Relaxed structures: P-3m1 PtSe2(0001) on R-3m AgInO2(01-12)

7 cells of PtSe2(0001) on 4 of AgInO2(01-12), with [1-100] along [2-1-10]; the film is strained by +1.4% and +0.8% in the plane and −1.6% along its normal. The learned potential PET-MAD placed the film on the substrate, for up to three pairs of terminations. DFT then relaxed up to 6 Å on each side of the interface, with the rest of the substrate held and the rest of the film rigid, and the same atoms of each slab alone.

The interface (36 Ag, 36 In, 72 O, 21 Pt and 42 Se atoms), relaxed in r2SCAN+rVV10:
207
Lattice="-6.5509 0 0 -3.2755 -13.1633 0 0 0 51.2" pbc="T T F"
O -6.552 -11.112 6.538
O -3.276 -11.112 6.538
O -6.552 -4.53 6.538
O -3.276 -4.53 6.538
Ag -6.55 -13.082 7.23
Ag -3.275 -13.082 7.23
In -8.189 -9.994 7.176
In -4.914 -9.994 7.176
Ag -6.55 -6.5 7.23
Ag -3.275 -6.5 7.23
In -4.914 -3.412 7.176
In -1.638 -3.412 7.176
O -6.551 -8.569 7.639
O -3.276 -8.569 7.639
O -6.551 -1.988 7.639
O -3.276 -1.988 7.639
O -8.188 -10.283 9.308
O -4.913 -10.283 9.308
O -4.913 -3.701 9.308
O -1.638 -3.701 9.308
In -6.551 -8.967 9.811
In -3.275 -8.967 9.811
In -6.551 -2.385 9.811
In -3.275 -2.385 9.811
Ag -8.186 -12.27 9.895
Ag -4.911 -12.27 9.895
Ag -4.911 -5.688 9.895
Ag -1.635 -5.688 9.895
O -8.188 -7.69 10.426
O -4.913 -7.69 10.426
O -4.913 -1.108 10.426
O -1.637 -1.108 10.426
O -6.551 -9.485 11.939
O -3.276 -9.485 11.939
O -6.551 -2.903 11.939
O -3.276 -2.903 11.939
Ag -6.551 -11.472 12.535
Ag -3.275 -11.472 12.535
In -8.189 -8.181 12.535
In -4.913 -8.181 12.535
Ag -6.551 -4.89 12.535
Ag -3.276 -4.89 12.535
In -4.913 -1.599 12.535
In -1.638 -1.599 12.535
O -6.551 -6.877 13.131
O -3.276 -6.877 13.131
O -6.551 -0.296 13.131
O -3.275 -0.296 13.131
O -8.189 -8.67 14.656
O -4.913 -8.67 14.656
O -4.913 -2.088 14.656
O -1.638 -2.088 14.656
Ag -8.189 -10.657 15.252
Ag -4.913 -10.657 15.252
In -6.551 -7.366 15.252
In -3.276 -7.366 15.252
Ag -4.913 -4.075 15.252
Ag -1.638 -4.075 15.252
In -6.551 -0.784 15.252
In -3.276 -0.784 15.252
O -8.189 -12.644 15.848
O -4.913 -12.644 15.848
O -4.913 -6.062 15.848
O -1.638 -6.062 15.848
O -6.551 -7.855 17.373
O -3.275 -7.855 17.373
O -6.551 -1.273 17.373
O -3.275 -1.273 17.373
In -8.189 -13.133 17.969
In -4.913 -13.133 17.969
Ag -6.551 -9.842 17.969
Ag -3.276 -9.842 17.969
In -4.913 -6.551 17.969
In -1.638 -6.551 17.969
Ag -6.551 -3.26 17.969
Ag -3.275 -3.26 17.969
O -6.551 -11.829 18.565
O -3.276 -11.829 18.565
O -6.551 -5.247 18.565
O -3.276 -5.247 18.565
O -8.189 -7.04 20.09
O -4.913 -7.04 20.09
O -4.913 -0.458 20.09
O -1.638 -0.458 20.09
In -6.551 -12.318 20.686
In -3.276 -12.318 20.686
Ag -8.189 -9.027 20.686
Ag -4.913 -9.027 20.686
In -6.551 -5.736 20.686
In -3.276 -5.736 20.686
Ag -4.913 -2.445 20.686
Ag -1.638 -2.445 20.686
O -8.189 -11.014 21.282
O -4.913 -11.014 21.282
O -4.913 -4.432 21.282
O -1.638 -4.432 21.282
O -6.551 -12.806 22.807
O -3.275 -12.806 22.807
O -6.551 -6.225 22.807
O -3.276 -6.225 22.807
In -8.189 -11.503 23.403
In -4.913 -11.503 23.403
Ag -6.551 -8.212 23.403
Ag -3.276 -8.212 23.403
In -4.913 -4.921 23.403
In -1.638 -4.921 23.403
Ag -6.551 -1.63 23.403
Ag -3.276 -1.63 23.403
O -6.551 -10.199 24
O -3.276 -10.199 24
O -6.551 -3.617 24
O -3.275 -3.617 24
O -8.187 -11.986 25.527
O -4.916 -11.988 25.527
O -4.915 -5.41 25.528
O -1.637 -5.401 25.526
In -6.55 -10.691 26.123
In -3.278 -10.698 26.12
Ag -8.19 -7.396 26.06
Ag -4.913 -7.407 26.084
In -6.549 -4.109 26.119
In -3.279 -4.116 26.12
Ag -4.91 -0.818 26.071
Ag -1.642 -0.82 26.073
O -8.194 -9.381 26.636
O -1.642 -2.808 26.649
O -4.909 -9.396 26.671
O -4.91 -2.804 26.656
O -6.571 -11.108 28.294
O -3.259 -11.113 28.288
O -6.55 -4.523 28.283
O -3.278 -4.534 28.291
Ag -6.551 -13.152 28.729
Ag -3.273 -13.155 28.738
Ag -6.537 -6.56 28.712
Ag -3.286 -6.58 28.743
In -4.914 -9.755 28.808
In -8.195 -9.698 28.753
In -1.644 -3.155 28.769
In -4.912 -3.141 28.784
O -6.542 -8.532 29.298
O -6.566 -1.974 29.338
O -3.292 -8.558 29.387
O -3.266 -1.961 29.359
Se -8.12 -12.607 31.622
Se -4.841 -6.96 31.635
Se -1.551 -5.069 31.614
Se -4.84 -10.717 31.656
Se -8.094 -8.871 31.7
Se -4.827 -3.233 31.693
Se -1.551 -1.308 31.668
Pt -5.943 -12.614 32.939
Pt -2.664 -6.965 32.922
Pt -5.932 -5.093 32.947
Pt -2.645 -3.204 32.947
Pt -5.938 -1.322 32.938
Pt -9.206 -10.728 32.956
Pt -5.931 -8.844 32.956
Se -3.761 -12.628 34.208
Se -7.043 -10.725 34.222
Se -3.733 -8.826 34.215
Se -7.029 -6.972 34.209
Se -3.755 -5.1 34.206
Se -7.028 -3.195 34.216
Se -3.735 -1.318 34.211
Se -8.123 -12.606 36.835
Se -4.847 -10.726 36.835
Se -8.123 -8.845 36.835
Se -4.847 -6.965 36.835
Se -1.572 -5.084 36.835
Se -4.847 -3.204 36.835
Se -1.572 -1.324 36.835
Pt -5.943 -12.605 38.116
Pt -9.219 -10.725 38.116
Pt -5.943 -8.844 38.116
Pt -2.668 -6.964 38.116
Pt -5.943 -5.083 38.116
Pt -2.668 -3.203 38.116
Pt -5.943 -1.322 38.116
Se -3.762 -12.606 39.395
Se -7.038 -10.725 39.395
Se -3.762 -8.845 39.395
Se -7.038 -6.964 39.395
Se -3.762 -5.084 39.395
Se -7.038 -3.203 39.395
Se -3.762 -1.323 39.395
Se -8.136 -12.612 42.075
Se -4.861 -10.731 42.075
Se -8.136 -8.851 42.075
Se -4.861 -6.971 42.075
Se -1.586 -5.09 42.075
Se -4.861 -3.21 42.075
Se -1.586 -1.329 42.075
Pt -5.955 -12.611 43.34
Pt -2.68 -10.731 43.34
Pt -5.955 -8.851 43.34
Pt -2.68 -6.97 43.34
Pt -5.955 -5.09 43.34
Pt -2.68 -3.209 43.34
Pt -5.955 -1.329 43.34
Se -3.776 -12.612 44.623
Se -7.051 -10.732 44.623
Se -3.776 -8.851 44.623
Se -7.051 -6.971 44.623
Se -3.776 -5.09 44.623
Se -7.051 -3.21 44.623
Se -3.776 -1.329 44.623

The strained slab of P-3m1 PtSe2(0001) alone (21 Pt and 42 Se atoms), relaxed in r2SCAN+rVV10:
63
Lattice="-6.5509 0 0 -3.2755 -13.1633 0 0 0 26.88" pbc="T T F"
Se -8.105 -12.609 6.937
Se -4.829 -10.728 6.937
Se -8.105 -8.848 6.937
Se -4.829 -6.968 6.937
Se -1.554 -5.087 6.937
Se -4.829 -3.207 6.937
Se -1.554 -1.326 6.937
Pt -5.924 -12.609 8.222
Pt -9.199 -10.729 8.222
Pt -5.924 -8.848 8.222
Pt -2.648 -6.968 8.222
Pt -5.924 -5.087 8.222
Pt -2.648 -3.207 8.222
Pt -5.924 -1.326 8.222
Se -3.744 -12.611 9.488
Se -7.019 -10.73 9.488
Se -3.744 -8.85 9.488
Se -7.019 -6.969 9.488
Se -3.744 -5.089 9.488
Se -7.019 -3.208 9.488
Se -3.744 -1.328 9.488
Se -8.124 -12.603 12.155
Se -4.849 -10.723 12.155
Se -8.124 -8.842 12.155
Se -4.849 -6.962 12.155
Se -1.573 -5.081 12.155
Se -4.849 -3.201 12.155
Se -1.573 -1.321 12.155
Pt -5.945 -12.602 13.436
Pt -2.67 -10.722 13.436
Pt -5.945 -8.841 13.436
Pt -2.669 -6.961 13.436
Pt -5.945 -5.08 13.436
Pt -2.67 -3.2 13.436
Pt -5.945 -1.319 13.436
Se -3.764 -12.603 14.715
Se -7.04 -10.722 14.715
Se -3.764 -8.842 14.715
Se -7.04 -6.961 14.715
Se -3.764 -5.081 14.715
Se -7.04 -3.2 14.715
Se -3.764 -1.32 14.715
Se -8.138 -12.609 17.395
Se -4.863 -10.729 17.395
Se -8.138 -8.848 17.395
Se -4.863 -6.968 17.395
Se -1.587 -5.087 17.395
Se -4.863 -3.207 17.395
Se -1.587 -1.326 17.395
Pt -5.957 -12.608 18.66
Pt -2.682 -10.728 18.66
Pt -5.957 -8.848 18.66
Pt -2.682 -6.967 18.66
Pt -5.957 -5.087 18.66
Pt -2.682 -3.206 18.66
Pt -5.957 -1.326 18.66
Se -3.777 -12.609 19.943
Se -7.053 -10.729 19.943
Se -3.777 -8.848 19.943
Se -7.053 -6.968 19.943
Se -3.777 -5.087 19.943
Se -7.053 -3.207 19.943
Se -3.777 -1.326 19.943
